Relaxed crystal structures

KAlAs2 (P42/mnm), relaxed in r2SCAN+rVV10:
{"group": "P4_2/mnm", "cell": {"a": 5.35, "c": 14.739}, "sites": [["Al", "4d", 0, 0.5, 0.25], ["As", "8j", 0.165, 0.165, 0.1519], ["K", "4g", 0.277, 0.723, 0]]}

KAlAs2 (P42/ncm), relaxed in r2SCAN+rVV10:
{"group": "P4_2/ncm", "origin": 2, "cell": {"a": 5.383, "c": 15.021}, "sites": [["Al", "4b", 0.75, 0.25, 0.75], ["As", "8i", 0.0855, 0.0855, 0.155], ["K", "4c", 0, 0, 0.5]]}

RbAlAs2 (P42/mnm), relaxed in r2SCAN+rVV10:
{"group": "P4_2/mnm", "cell": {"a": 5.414, "c": 15.063}, "sites": [["Al", "4d", 0, 0.5, 0.25], ["As", "8j", 0.1631, 0.1631, 0.156], ["Rb", "4g", 0.2791, 0.7209, 0]]}

MgAl2As2Te2 (P-3m1), relaxed in r2SCAN+rVV10:
{"group": "P-3m1", "cell": {"a": 4.168, "c": 12.205}, "sites": [["Mg", "1a", 0, 0, 0], ["Te", "2d", "1/3", "2/3", 0.1286], ["Al", "2d", "1/3", "2/3", 0.3359], ["As", "2c", 0, 0, 0.3992]]}

Rb2InAlAs4 (P42/m), relaxed in r2SCAN+rVV10:
{"group": "P4_2/m", "cell": {"a": 5.516, "c": 15.292}, "sites": [["Al", "2e", 0, 0, 0.25], ["In", "2f", 0.5, 0.5, 0.25], ["As", "8k", 0.1466, 0.328, 0.1514], ["Rb", "4j", 0.289, 0.7731, 0]]}

RbAlAs2 (Fmmm), relaxed in r2SCAN+rVV10:
{"group": "Fmmm", "cell": {"a": 10.386, "b": 5.874, "c": 15.032}, "sites": [["Al", "8f", 0.25, 0.25, 0.25], ["As", "16n", 0.1189, 0, 0.1501], ["Rb", "8g", 0.3478, 0, 0]]}

KAlAs2 (Fmmm), relaxed in r2SCAN+rVV10:
{"group": "Fmmm", "cell": {"a": 10.289, "b": 5.735, "c": 14.708}, "sites": [["Al", "8f", 0.25, 0.25, 0.25], ["As", "16n", 0.1197, 0, 0.1449], ["K", "8g", 0.3501, 0, 0]]}

Rb2ScAlAs4 (P42/m), relaxed in r2SCAN+rVV10:
{"group": "P4_2/m", "cell": {"a": 5.456, "c": 15.625}, "sites": [["Al", "2e", 0, 0, 0.25], ["Sc", "2f", 0.5, 0.5, 0.25], ["As", "8k", 0.147, 0.3245, 0.1505], ["Rb", "4j", 0.2838, 0.7752, 0]]}

CsAlAs2 (P42/mnm), relaxed in r2SCAN+rVV10:
{"group": "P4_2/mnm", "cell": {"a": 5.491, "c": 15.617}, "sites": [["Al", "4d", 0, 0.5, 0.25], ["As", "8j", 0.1608, 0.1608, 0.1618], ["Cs", "4g", 0.2724, 0.7276, 0]]}
